Relaxed point defects in NaCuSe2 (P21/c)

Each is one defect in a periodic cell, named by the atoms that it adds and removes. Nearby atoms may have rearranged, and its site needn't be the most stable one. Unless it was free, the lattice is the bulk crystal's, which may come from another functional.

One Cu vacancy (Cu15Na16Se32, charge +1), loosely relaxed in r2SCAN:
63
Lattice="-10.8333 0 0.6727 -5.4167 10.8454 0.3363 1.779 0 -12.9357" pbc="T T T"
Na -4.999 9.556 -11.917
Na -4.611 4.179 -11.747
Na -10.003 4.159 -11.412
Se -1.912 5.284 -10.898
Na -10.459 10.094 -10.822
Se -3.648 7.032 -10.675
Se -7.286 5.258 -10.507
Se -9.004 7.036 -10.436
Se -13.29 10.674 -10.437
Se -7.35 10.812 -10.385
Se -3.633 1.636 -10.292
Se -9.066 1.701 -9.898
Cu -0.096 0.755 -9.395
Cu -2.57 3.563 -9.374
Cu -5.403 6.155 -9.328
Cu -8.096 8.844 -9.151
Cu -10.809 6.175 -9.123
Cu -7.92 3.587 -8.924
Cu -13.573 8.92 -8.849
Se -0.72 2.709 -8.179
Se -4.39 4.418 -8.062
Se -6.206 7.953 -7.985
Se -4.491 9.705 -8.035
Se -6.061 2.705 -7.86
Se -9.829 4.431 -7.804
Se -11.655 7.984 -7.773
Se -9.933 9.659 -7.823
Na -3.552 1.449 -7.121
Na -3.388 7.056 -6.992
Na -8.775 1.634 -6.664
Na -8.841 7.091 -6.682
Na -5.626 3.845 -5.2
Na -5.586 9.222 -5.245
Na -11.003 9.23 -5.021
Na -10.996 3.862 -4.849
Se -2.878 2.81 -4.407
Se -4.611 1.052 -4.198
Se -4.532 6.51 -4.231
Se -8.234 2.836 -3.968
Se -8.264 8.261 -3.998
Se -9.955 1.079 -3.863
Se -9.998 6.518 -3.869
Se -13.623 8.284 -3.641
Cu -0.972 1.945 -3.252
Cu -3.575 4.656 -3.035
Cu -6.346 7.349 -2.891
Cu -6.353 1.914 -2.776
Cu -8.988 4.69 -2.663
Cu -9.059 10.077 -2.648
Cu -11.75 7.39 -2.459
Cu -14.389 10.096 -2.305
Se -1.717 0.131 -1.868
Se -5.407 9.21 -1.722
Se -5.349 3.787 -1.645
Se -7.088 5.548 -1.487
Se -7.103 0.101 -1.375
Se -10.799 3.776 -1.35
Se -12.526 5.519 -1.157
Se -10.77 9.209 -1.226
Na -4.336 6.552 -0.584
Na -9.845 1.105 -0.367
Na -4.425 1.074 -0.414
Na -9.792 6.488 -0.246

One Cu vacancy (Cu15Na16Se32, charge -1), loosely relaxed in r2SCAN:
63
Lattice="-10.8333 0 0.6727 -5.4167 10.8454 0.3363 1.779 0 -12.9357" pbc="T T T"
Na -4.986 9.752 -11.806
Na -4.599 4.283 -11.738
Na -10.006 4.239 -11.385
Se -1.855 5.288 -10.913
Se -3.569 7.141 -10.895
Se -3.584 1.662 -10.603
Se -7.302 5.344 -10.55
Se -9.035 7.147 -10.468
Se -13.252 10.824 -10.536
Se -7.297 10.759 -10.293
Na -10.572 10.144 -10.096
Se -9.052 1.844 -9.967
Cu -5.339 6.306 -9.573
Cu -2.59 3.513 -9.49
Cu -0.037 0.845 -9.402
Cu -10.818 6.27 -9.131
Cu -8.049 8.825 -9.078
Cu -13.577 9.017 -8.993
Cu -7.977 3.736 -8.928
Se -0.794 2.716 -8.152
Se -4.301 4.596 -8.245
Se -4.393 9.778 -8.069
Se -6.101 7.968 -8.029
Se -9.899 4.519 -7.775
Se -11.686 8.113 -7.833
Se -6.179 3.293 -7.476
Na -3.888 1.566 -7.418
Se -9.676 9.491 -7.434
Na -3.341 7.072 -7.031
Na -8.805 1.688 -6.776
Na -8.625 6.889 -6.615
Na -5.591 9.159 -5.321
Na -11.026 3.78 -4.876
Na -10.996 9.115 -4.904
Na -5.662 3.865 -4.824
Se -2.905 2.758 -4.447
Se -4.631 0.989 -4.228
Se -4.545 6.448 -4.156
Se -8.28 2.697 -4.027
Se -10.037 0.965 -3.858
Se -9.968 6.442 -3.9
Se -8.206 8.191 -3.93
Se -13.652 8.201 -3.647
Cu -1.02 1.894 -3.266
Cu -3.551 4.563 -2.979
Cu -6.394 1.793 -2.793
Cu -6.331 7.301 -2.789
Cu -8.986 4.579 -2.718
Cu -9.055 10.04 -2.662
Cu -11.746 7.29 -2.511
Cu -14.447 10 -2.301
Se -1.752 0.1 -1.853
Se -5.363 3.672 -1.645
Se -5.425 9.167 -1.629
Se -7.102 5.436 -1.497
Se -10.795 3.711 -1.382
Se -10.786 9.128 -1.303
Se -12.497 5.465 -1.147
Se -12.551 10.834 -1.081
Na -4.301 6.48 -0.646
Na -9.812 1.099 -0.498
Na -4.507 0.907 -0.396
Na -9.776 6.488 -0.264

One Se vacancy (Cu16Na16Se31, charge -2), loosely relaxed in r2SCAN:
63
Lattice="-10.8333 0 0.6727 -5.4167 10.8454 0.3363 1.779 0 -12.9357" pbc="T T T"
Na -4.556 9.691 -11.747
Na -10.141 9.607 -11.404
Na -4.376 4.383 -11.272
Se -3.557 1.36 -11.195
Na -10.352 4.4 -10.965
Se -7.479 5.558 -10.754
Se -3.477 7.157 -10.841
Se -7.139 10.582 -10.638
Se -7.317 0.093 -10.456
Cu -5.661 6.83 -10.101
Se -9.33 7.084 -10.14
Se -8.996 1.912 -9.989
Cu -0.037 0.82 -9.576
Se -1.696 4.575 -9.452
Cu -5.304 0.901 -9.427
Cu -3.371 2.614 -9.207
Cu -8.051 8.935 -9.186
Cu -7.734 3.812 -9.085
Cu -13.413 9.017 -8.818
Se -5.518 3.104 -8.27
Cu -10.683 6.057 -8.301
Se -1.207 2.416 -8.218
Se -6.092 7.993 -8.062
Se -4.408 9.809 -8.087
Na -3.448 6.435 -7.953
Se -9.747 9.974 -7.791
Se -11.538 8.199 -7.556
Se -8.931 4.745 -7.216
Na -8.781 1.873 -6.95
Na -8.677 7.436 -6.716
Na -3.695 1.561 -6.62
Na -6.418 4.503 -5.906
Na -5.428 9.128 -5.384
Na -10.865 3.905 -5.249
Na -11.112 9.192 -4.85
Se -2.913 2.838 -4.167
Se -4.585 6.31 -4.2
Se -9.991 1.096 -4.033
Se -4.644 1.097 -3.957
Se -8.328 8.227 -4.002
Se -8.18 2.81 -3.924
Se -10.108 6.473 -3.764
Se -13.693 8.1 -3.699
Cu -0.901 1.926 -3.259
Cu -6.385 7.302 -2.973
Cu -9.072 4.621 -2.674
Cu -3.681 4.595 -2.735
Cu -6.419 2.005 -2.575
Cu -9.038 10.018 -2.618
Cu -14.431 10.056 -2.513
Cu -11.879 7.285 -2.36
Se -1.616 0.072 -1.864
Se -5.356 9.171 -1.808
Se -7.242 0.049 -1.504
Se -7.21 5.598 -1.514
Se -10.802 3.709 -1.286
Se -5.481 3.842 -1.299
Se -10.86 9.175 -1.243
Se -12.571 5.451 -0.927
Na -4.221 1 -0.805
Na -4.527 6.634 -0.603
Na -9.803 6.505 -0.392
Na -9.791 1.174 -0.134

One interstitial Na atom (Cu16Na17Se32, charge +1), relaxed in r2SCAN:
65
Lattice="-10.8333 0 0.6727 -5.4167 10.8454 0.3363 1.779 0 -12.9357" pbc="T T T"
Na -4.337 4.619 -11.83
Na -4.712 9.72 -11.733
Na -10.13 4.381 -11.393
Na -10.071 9.756 -11.382
Na -6.453 2.549 -11.151
Se -1.847 5.364 -10.726
Se -3.656 1.733 -10.583
Se -3.594 7.119 -10.611
Se -7.359 10.782 -10.488
Se -7.266 5.316 -10.434
Se -9.051 7.06 -10.353
Se -9.094 1.662 -10.344
Se -12.739 10.729 -10.106
Cu -0.048 0.795 -9.635
Cu -2.663 3.559 -9.365
Cu -5.378 6.21 -9.269
Cu -5.404 0.734 -9.211
Cu -8.085 8.91 -9.171
Cu -8.138 3.519 -9.069
Cu -10.776 6.233 -8.915
Cu -13.487 8.938 -8.698
Se -0.766 2.619 -8.255
Se -4.468 9.821 -8.073
Se -4.471 4.372 -8.03
Se -6.189 8.051 -7.974
Se -6.221 2.597 -7.938
Se -9.863 4.385 -7.697
Se -9.812 9.772 -7.723
Se -11.568 8.047 -7.571
Na -3.438 1.634 -6.957
Na -3.429 7.077 -6.96
Na -8.881 1.629 -6.593
Na -8.816 7.052 -6.604
Na -5.6 9.237 -5.255
Na -5.61 3.812 -5.223
Na -11.018 3.825 -4.881
Na -11.023 9.216 -4.889
Se -2.854 2.835 -4.311
Se -4.617 1.076 -4.178
Se -4.578 6.501 -4.187
Se -8.285 8.247 -3.965
Se -8.274 2.838 -3.946
Se -10.013 1.075 -3.81
Se -10.015 6.484 -3.785
Se -13.667 8.268 -3.615
Cu -0.981 1.947 -3.141
Cu -3.595 4.671 -2.979
Cu -6.372 1.955 -2.791
Cu -6.369 7.353 -2.84
Cu -9.031 4.649 -2.581
Cu -9.076 10.079 -2.64
Cu -11.787 7.379 -2.433
Cu -14.453 10.074 -2.282
Se -1.767 0.103 -1.816
Se -5.365 3.798 -1.61
Se -5.429 9.19 -1.622
Se -7.112 5.549 -1.459
Se -7.157 0.151 -1.424
Se -10.8 3.759 -1.224
Se -10.828 9.226 -1.234
Se -12.542 5.532 -1.117
Na -4.373 1.113 -0.56
Na -4.251 6.627 -0.597
Na -9.954 0.942 -0.364
Na -9.778 6.525 -0.223

One interstitial Cu atom (Cu17Na16Se32, charge +1), relaxed in r2SCAN:
65
Lattice="-10.8333 0 0.6727 -5.4167 10.8454 0.3363 1.779 0 -12.9357" pbc="T T T"
Na -4.595 9.796 -11.805
Na -4.706 4.286 -11.737
Na -9.79 9.496 -11.571
Na -10.39 4.671 -11.463
Se -9.787 2.05 -10.797
Se -3.643 1.594 -10.574
Se -2.022 5.266 -10.599
Se -12.35 9.984 -10.62
Se -3.771 6.97 -10.502
Se -7.383 5.286 -10.39
Se -7.38 10.649 -10.363
Se -9.109 7.005 -10.161
Cu -8.167 0.728 -9.747
Cu 0.036 0.773 -9.731
Cu -5.598 0.588 -9.557
Cu -8.28 3.278 -9.368
Cu -2.798 3.426 -9.223
Cu -5.535 6.096 -9.091
Cu -8.087 8.856 -8.947
Cu -10.914 6.126 -8.769
Cu -13.506 8.919 -8.842
Se -6.492 2.296 -8.176
Se -0.821 2.545 -8.166
Se -4.368 9.87 -8.176
Se -4.68 4.173 -7.939
Se -6.163 8.047 -7.824
Se -9.949 4.237 -7.688
Se -9.942 9.719 -7.693
Se -11.606 7.994 -7.482
Na -3.621 1.551 -6.985
Na -3.452 6.995 -7.035
Na -8.832 6.978 -6.648
Na -8.858 1.594 -6.535
Na -5.59 3.877 -5.184
Na -5.506 9.349 -5.24
Na -10.987 3.862 -4.858
Na -10.961 9.311 -4.872
Se -2.769 2.924 -4.302
Se -4.514 1.189 -4.191
Se -4.502 6.57 -4.223
Se -8.188 8.319 -4.024
Se -8.175 2.919 -3.929
Se -9.9 1.163 -3.784
Se -9.9 6.556 -3.841
Se -13.622 8.356 -3.683
Cu -0.871 2.041 -3.128
Cu -3.558 4.759 -2.983
Cu -6.283 7.428 -2.866
Cu -6.26 2.035 -2.765
Cu -8.927 10.174 -2.728
Cu -8.957 4.737 -2.602
Cu -11.713 7.46 -2.561
Cu -14.326 10.159 -2.261
Se -1.642 0.164 -1.866
Se -5.321 9.265 -1.662
Se -5.29 3.89 -1.562
Se -6.987 0.187 -1.454
Se -7.046 5.637 -1.466
Se -10.685 9.275 -1.373
Se -10.758 3.907 -1.26
Se -12.494 5.678 -1.191
Na -4.206 1.191 -0.434
Na -4.349 6.677 -0.376
Na -9.7 6.536 -0.153
Na -9.725 1.13 -0.042

One interstitial Cu atom (Cu17Na16Se32, charge -1), relaxed in r2SCAN:
65
Lattice="-10.8333 0 0.6727 -5.4167 10.8454 0.3363 1.779 0 -12.9357" pbc="T T T"
Na -4.42 4.094 -11.875
Na -4.778 9.734 -11.686
Na -10.041 4.343 -11.39
Na -10.39 9.983 -11.444
Se -7.016 4.491 -11.027
Se -9.791 7.359 -10.84
Se -1.962 5.163 -10.656
Se -3.682 6.95 -10.66
Se -3.727 1.544 -10.606
Se -7.409 10.642 -10.382
Se -9.244 1.501 -10.041
Se -12.918 10.63 -9.989
Cu -5.599 5.916 -9.642
Cu -8.246 6.013 -9.589
Cu -8.325 8.649 -9.408
Cu -0.2 0.605 -9.322
Cu -2.678 3.356 -9.282
Cu -5.522 0.655 -9.22
Cu -8.063 3.403 -9.159
Cu -10.891 6.206 -9.02
Cu -13.691 8.775 -8.621
Se -6.566 7.581 -8.247
Se -0.905 2.459 -8.058
Se -4.559 4.249 -8.1
Se -9.623 4.592 -7.869
Se -4.69 9.521 -7.945
Se -6.201 2.473 -7.84
Se -9.97 9.629 -7.75
Se -11.726 7.947 -7.504
Na -3.468 1.449 -6.985
Na -3.708 6.903 -7.043
Na -8.951 1.663 -6.756
Na -8.872 7.064 -6.541
Na -5.566 3.824 -5.275
Na -5.588 9.283 -5.221
Na -10.912 3.937 -5.022
Na -11.016 9.262 -4.915
Se -2.798 2.879 -4.387
Se -4.533 1.109 -4.173
Se -4.544 6.602 -4.223
Se -8.223 2.922 -4.011
Se -9.943 1.12 -3.898
Se -8.192 8.358 -3.924
Se -9.938 6.591 -3.788
Se -13.621 8.355 -3.613
Cu -0.895 1.994 -3.23
Cu -3.547 4.73 -3.084
Cu -6.32 2.025 -2.861
Cu -6.282 7.465 -2.779
Cu -8.959 4.729 -2.619
Cu -8.983 10.165 -2.574
Cu -11.733 7.463 -2.435
Cu -14.425 10.177 -2.275
Se -1.65 0.229 -1.774
Se -5.294 3.854 -1.688
Se -7.115 0.245 -1.492
Se -7.032 5.608 -1.485
Se -5.329 9.295 -1.541
Se -10.786 3.825 -1.344
Se -12.518 5.578 -1.196
Se -10.778 9.316 -1.236
Na -4.336 1.089 -0.471
Na -4.207 6.567 -0.426
Na -9.743 6.487 -0.024
Na -9.803 1.312 0.054

One interstitial Cu atom (Cu17Na16Se32, charge -3), relaxed in r2SCAN:
65
Lattice="-10.8333 0 0.6727 -5.4167 10.8454 0.3363 1.779 0 -12.9357" pbc="T T T"
Na -4.354 4.078 -11.817
Na -4.717 9.68 -11.617
Na -10.319 9.856 -11.462
Na -9.959 4.347 -11.317
Se -6.967 4.488 -11.045
Se -9.735 7.252 -10.8
Se -3.702 1.477 -10.653
Se -3.58 6.84 -10.666
Se -1.807 4.959 -10.561
Se -7.387 10.554 -10.468
Se -9.269 1.493 -10.122
Se -12.843 10.586 -10.089
Cu -5.499 5.849 -9.626
Cu -0.169 0.502 -9.41
Cu -8.126 5.984 -9.398
Cu -8.258 8.61 -9.412
Cu -5.489 0.59 -9.279
Cu -2.644 3.227 -9.197
Cu -8.011 3.28 -9.194
Cu -10.805 6.072 -8.893
Cu -13.562 8.727 -8.724
Se -6.537 7.493 -8.217
Se -4.537 4.166 -8.073
Se -4.48 9.55 -8.011
Se -1.065 2.076 -7.881
Se -6.203 2.36 -7.859
Se -9.904 9.609 -7.753
Se -9.234 4.702 -7.674
Se -11.662 7.895 -7.52
Na -3.75 6.907 -7.146
Na -3.559 1.358 -6.884
Na -9.05 1.712 -6.842
Na -8.787 7.181 -6.494
Na -5.626 9.42 -5.421
Na -5.689 3.856 -5.332
Na -10.926 4.014 -5.302
Na -11.077 9.307 -4.964
Se -2.868 2.941 -4.367
Se -4.614 6.69 -4.313
Se -4.623 1.164 -4.127
Se -8.31 2.971 -3.99
Se -8.228 8.455 -3.942
Se -10.024 1.176 -3.839
Se -10.008 6.65 -3.804
Se -13.676 8.463 -3.623
Cu -0.975 2.071 -3.185
Cu -3.643 4.826 -3.152
Cu -6.409 2.1 -2.821
Cu -6.322 7.537 -2.831
Cu -9.054 4.797 -2.619
Cu -9.035 10.221 -2.563
Cu -11.794 7.548 -2.47
Cu -14.494 10.234 -2.229
Se -1.702 0.278 -1.748
Se -5.356 3.953 -1.682
Se -7.177 0.306 -1.454
Se -7.1 5.699 -1.527
Se -5.388 9.321 -1.506
Se -10.882 3.919 -1.299
Se -12.624 5.678 -1.259
Se -10.83 9.359 -1.24
Na -4.368 1.11 -0.469
Na -4.131 6.539 -0.343
Na -9.737 6.477 0.015
Na -9.784 1.398 0.082

One interstitial Cu atom (Cu17Na16Se32, charge -2, atomic moments summing to 0.8 μB), relaxed in r2SCAN:
65
Lattice="-10.8333 0 0.6727 -5.4167 10.8454 0.3363 1.779 0 -12.9357" pbc="T T T"
Na -4.35 4.067 -11.839
Na -4.729 9.697 -11.657
Na -10.348 9.887 -11.459
Na -9.993 4.35 -11.364
Se -6.969 4.445 -11.057
Se -9.719 7.275 -10.814
Se -3.593 6.854 -10.679
Se -3.699 1.475 -10.646
Se -1.849 5.013 -10.581
Se -7.385 10.564 -10.455
Se -9.249 1.497 -10.047
Se -12.877 10.612 -10.037
Cu -5.526 5.85 -9.65
Cu -8.142 5.953 -9.461
Cu -0.187 0.503 -9.374
Cu -8.253 8.594 -9.416
Cu -5.487 0.601 -9.255
Cu -2.643 3.246 -9.222
Cu -8.004 3.356 -9.18
Cu -10.822 6.113 -8.946
Cu -13.595 8.723 -8.702
Se -6.502 7.52 -8.238
Se -4.533 4.179 -8.093
Se -4.574 9.478 -8.011
Se -1.031 2.149 -7.925
Se -6.174 2.389 -7.848
Se -9.915 9.598 -7.76
Se -9.337 4.696 -7.727
Se -11.672 7.912 -7.52
Na -3.704 6.882 -7.093
Na -3.525 1.362 -6.894
Na -9.026 1.718 -6.806
Na -8.777 7.152 -6.498
Na -5.657 3.849 -5.319
Na -5.615 9.382 -5.343
Na -10.924 3.99 -5.226
Na -11.064 9.304 -4.946
Se -2.865 2.935 -4.365
Se -4.602 6.674 -4.276
Se -4.603 1.166 -4.129
Se -8.293 2.97 -3.999
Se -10.007 1.175 -3.859
Se -8.234 8.439 -3.92
Se -9.994 6.654 -3.801
Se -13.672 8.438 -3.62
Cu -0.962 2.06 -3.202
Cu -3.626 4.81 -3.118
Cu -6.397 2.094 -2.829
Cu -6.32 7.531 -2.807
Cu -9.037 4.793 -2.628
Cu -11.787 7.532 -2.458
Cu -9.032 10.222 -2.55
Cu -14.486 10.231 -2.249
Se -1.691 0.28 -1.75
Se -5.357 3.941 -1.682
Se -7.173 0.298 -1.47
Se -7.096 5.687 -1.516
Se -5.379 9.332 -1.516
Se -10.866 3.905 -1.321
Se -12.601 5.661 -1.231
Se -10.835 9.36 -1.233
Na -4.377 1.113 -0.479
Na -4.187 6.56 -0.392
Na -9.731 6.469 -0.007
Na -9.783 1.373 0.069

One interstitial Se atom (Cu16Na16Se33, charge +2), loosely relaxed in r2SCAN:
65
Lattice="-10.8333 0 0.6727 -5.4167 10.8454 0.3363 1.779 0 -12.9357" pbc="T T T"
Na -4.496 4.568 -11.827
Na -4.854 9.523 -11.818
Na -10.154 4.307 -11.42
Na -10.099 9.738 -11.447
Se -6.39 2.659 -11.176
Se -3.558 1.669 -10.758
Se -1.962 5.388 -10.736
Se -7.307 5.317 -10.603
Se -9.098 7.068 -10.494
Se -3.71 7.077 -10.404
Se -7.219 10.768 -10.335
Se -9.288 1.377 -10.133
Se -13.012 10.505 -9.974
Cu -5.618 0.926 -9.688
Cu -7.973 3.29 -9.457
Cu -2.666 3.495 -9.414
Cu -8.053 8.816 -9.312
Cu -0.086 0.667 -9.222
Cu -5.542 6.106 -9.229
Cu -10.836 6.293 -9.031
Cu -13.623 8.847 -8.394
Se -9.949 9.891 -8.286
Se -0.699 2.763 -8.217
Se -9.718 4.335 -8.127
Se -4.529 4.254 -8.039
Se -6.376 7.894 -7.893
Se -6.15 2.516 -7.761
Se -4.599 9.647 -7.734
Se -11.469 8.118 -7.551
Na -3.452 1.419 -6.995
Na -3.578 6.927 -6.892
Na -8.848 1.664 -6.576
Na -8.849 6.876 -6.572
Na -5.576 3.853 -5.147
Na -5.625 9.271 -5.068
Na -11.035 9.235 -4.866
Na -11.027 3.823 -4.818
Se -2.825 2.841 -4.331
Se -4.557 1.077 -4.168
Se -4.536 6.544 -4.15
Se -8.278 8.282 -3.992
Se -8.245 2.882 -3.948
Se -9.959 1.114 -3.809
Se -9.987 6.5 -3.798
Se -13.642 8.306 -3.603
Cu -0.926 1.973 -3.129
Cu -3.567 4.679 -3.003
Cu -6.335 1.969 -2.81
Cu -6.357 7.407 -2.828
Cu -9.001 4.681 -2.582
Cu -8.999 10.098 -2.624
Cu -11.769 7.41 -2.455
Cu -14.397 10.134 -2.267
Se -1.692 0.137 -1.805
Se -5.344 3.834 -1.661
Se -5.367 9.241 -1.623
Se -7.075 5.584 -1.491
Se -7.094 0.163 -1.441
Se -10.777 9.254 -1.26
Se -10.796 3.813 -1.242
Se -12.533 5.557 -1.154
Na -4.315 1.123 -0.578
Na -4.259 6.597 -0.554
Na -9.78 6.555 -0.332
Na -9.788 1.092 -0.135

One interstitial Se atom (Cu16Na16Se33, charge -2), relaxed in r2SCAN:
65
Lattice="-10.8333 0 0.6727 -5.4167 10.8454 0.3363 1.779 0 -12.9357" pbc="T T T"
Na -4.23 4.596 -11.962
Se -6.195 2.87 -11.854
Na -4.845 9.717 -11.587
Na -10.036 4.413 -11.27
Na -10.232 9.807 -11.32
Se -3.975 1.67 -10.819
Se -7.187 4.772 -10.714
Se -1.894 5.239 -10.632
Se -3.646 7.029 -10.598
Se -9.547 7.192 -10.582
Se -7.346 10.662 -10.481
Se -9.212 1.51 -10.077
Se -12.909 10.607 -9.943
Cu -2.784 3.36 -9.455
Cu -5.511 5.996 -9.474
Cu -0.175 0.628 -9.429
Cu -8.2 8.737 -9.395
Cu -5.534 0.705 -9.205
Cu -8.179 3.404 -8.979
Cu -10.865 6.213 -8.849
Cu -13.612 8.817 -8.561
Se -0.953 2.488 -8.197
Se -6.431 7.752 -8.149
Se -4.536 4.258 -8.036
Se -4.659 9.576 -7.918
Se -6.252 2.512 -7.785
Se -9.874 9.726 -7.771
Se -9.894 4.386 -7.682
Se -11.658 8.013 -7.429
Na -3.628 6.924 -7.058
Na -3.505 1.529 -6.98
Na -8.99 1.597 -6.691
Na -8.857 7.064 -6.674
Na -5.564 3.808 -5.219
Na -5.573 9.26 -5.227
Na -10.959 3.848 -4.949
Na -10.917 9.309 -4.926
Se -2.752 2.857 -4.329
Se -4.505 6.602 -4.277
Se -4.513 1.099 -4.129
Se -8.175 8.348 -3.977
Se -8.218 2.893 -3.937
Se -9.947 1.125 -3.83
Se -9.907 6.545 -3.838
Se -13.574 8.371 -3.666
Cu -0.873 2.009 -3.089
Cu -3.53 4.75 -3.108
Cu -6.252 7.449 -2.857
Cu -6.304 1.996 -2.789
Cu -8.975 4.727 -2.573
Cu -8.949 10.123 -2.574
Cu -11.698 7.44 -2.516
Cu -14.368 10.141 -2.278
Se -1.635 0.16 -1.742
Se -5.272 3.899 -1.724
Se -5.295 9.245 -1.587
Se -7.015 5.647 -1.535
Se -7.063 0.171 -1.436
Se -10.741 9.248 -1.261
Se -10.759 3.86 -1.192
Se -12.515 5.612 -1.219
Na -4.368 1.105 -0.426
Na -4.018 6.711 -0.405
Na -9.835 1.054 -0.015
Na -9.797 6.558 -0.003

One interstitial Se atom (Cu16Na16Se33, charge -4), relaxed in r2SCAN:
65
Lattice="-10.8333 0 0.6727 -5.4167 10.8454 0.3363 1.779 0 -12.9357" pbc="T T T"
Se -6.165 2.93 -12.183
Na -3.782 4.108 -11.727
Na -4.702 9.649 -11.572
Na -10.361 9.788 -11.473
Na -10.008 4.428 -11.207
Se -7.068 4.694 -10.885
Se -3.691 1.403 -10.836
Se -3.345 6.715 -10.75
Se -9.711 7.235 -10.744
Se -7.315 10.527 -10.546
Se -1.578 4.962 -10.091
Se -9.153 1.52 -9.978
Se -12.826 10.604 -10.022
Cu -5.327 5.828 -9.688
Cu -0.099 0.46 -9.456
Cu -8.213 8.576 -9.501
Cu -5.407 0.607 -9.301
Cu -2.531 3.112 -9.004
Cu -7.97 3.411 -9.044
Cu -13.446 8.637 -8.809
Cu -10.502 6.179 -8.724
Se -6.377 7.536 -8.388
Se -4.57 9.267 -8.216
Se -4.455 4.172 -8.104
Se -1.075 1.776 -7.778
Se -6.095 2.373 -7.84
Se -9.803 9.647 -7.819
Se -9.162 4.703 -7.5
Se -11.578 8.025 -7.448
Na -3.463 6.874 -6.949
Na -9.023 1.906 -6.728
Na -3.484 1.05 -6.545
Na -8.549 7.11 -6.224
Na -5.579 9.858 -5.661
Na -11.217 3.889 -5.368
Na -5.738 3.868 -5.307
Na -10.826 9.097 -4.788
Se -7.925 9.129 -4.399
Se -2.921 3.057 -4.26
Se -4.711 6.735 -4.311
Se -10.579 6.298 -4.178
Se -4.715 1.348 -3.977
Se -8.412 2.952 -3.899
Se -10.133 1.22 -3.666
Se -13.834 8.53 -3.675
Cu -3.77 4.924 -3.051
Cu -6.543 7.699 -3.094
Cu -1.069 2.172 -2.999
Cu -9.295 4.898 -2.779
Cu -8.997 10.309 -2.662
Cu -6.53 2.177 -2.629
Cu -11.958 7.405 -2.621
Cu -14.566 10.219 -2.146
Se -7.409 5.937 -1.792
Se -5.567 4.173 -1.659
Se -1.773 0.334 -1.603
Se -10.818 9.226 -1.568
Se -5.508 9.363 -1.453
Se -7.175 0.204 -1.412
Se -10.982 4.012 -1.089
Se -12.777 5.724 -1.07
Na -4.512 6.755 -0.689
Na -4.461 0.993 -0.587
Na -9.858 6.631 -0.085
Na -9.98 1.197 -0.018

One interstitial Se atom (Cu16Na16Se33, charge +1, atomic moments summing to 0.8 μB), relaxed in r2SCAN:
65
Lattice="-10.8333 0 0.6727 -5.4167 10.8454 0.3363 1.779 0 -12.9357" pbc="T T T"
Na -4.489 4.586 -11.823
Na -4.859 9.549 -11.8
Na -10.124 4.318 -11.383
Na -10.091 9.737 -11.439
Se -6.346 2.668 -11.233
Se -3.599 1.686 -10.814
Se -1.95 5.393 -10.739
Se -7.315 5.283 -10.581
Se -9.11 7.084 -10.482
Se -3.704 7.089 -10.408
Se -7.212 10.788 -10.336
Se -9.298 1.384 -10.144
Se -13.004 10.521 -9.982
Cu -5.625 0.952 -9.694
Cu -7.97 3.268 -9.412
Cu -2.686 3.496 -9.444
Cu -8.046 8.837 -9.323
Cu -0.083 0.681 -9.216
Cu -5.538 6.115 -9.225
Cu -10.828 6.288 -8.995
Cu -13.616 8.862 -8.396
Se -9.942 9.914 -8.295
Se -0.747 2.751 -8.202
Se -9.752 4.341 -8.038
Se -4.532 4.259 -8.042
Se -6.37 7.903 -7.892
Se -6.167 2.511 -7.761
Se -4.588 9.663 -7.727
Se -11.463 8.137 -7.542
Na -3.471 1.45 -7.003
Na -3.578 6.928 -6.919
Na -8.849 1.698 -6.601
Na -8.847 6.892 -6.59
Na -5.568 3.824 -5.155
Na -5.624 9.252 -5.077
Na -11.028 9.232 -4.852
Na -11.016 3.821 -4.829
Se -2.815 2.829 -4.346
Se -4.566 1.067 -4.177
Se -4.543 6.534 -4.175
Se -8.275 8.274 -3.997
Se -8.237 2.877 -3.942
Se -9.962 1.109 -3.83
Se -9.997 6.491 -3.808
Se -13.634 8.298 -3.607
Cu -0.923 1.968 -3.138
Cu -3.567 4.67 -3.017
Cu -6.33 1.964 -2.798
Cu -6.356 7.395 -2.836
Cu -9.004 4.678 -2.582
Cu -9.001 10.091 -2.628
Cu -11.769 7.393 -2.444
Cu -14.4 10.129 -2.274
Se -1.691 0.134 -1.806
Se -5.332 3.826 -1.65
Se -5.368 9.229 -1.622
Se -7.075 5.58 -1.485
Se -7.094 0.151 -1.438
Se -10.771 9.236 -1.253
Se -10.794 3.8 -1.235
Se -12.539 5.546 -1.138
Na -4.312 1.106 -0.585
Na -4.264 6.588 -0.558
Na -9.783 6.53 -0.297
Na -9.785 1.088 -0.131
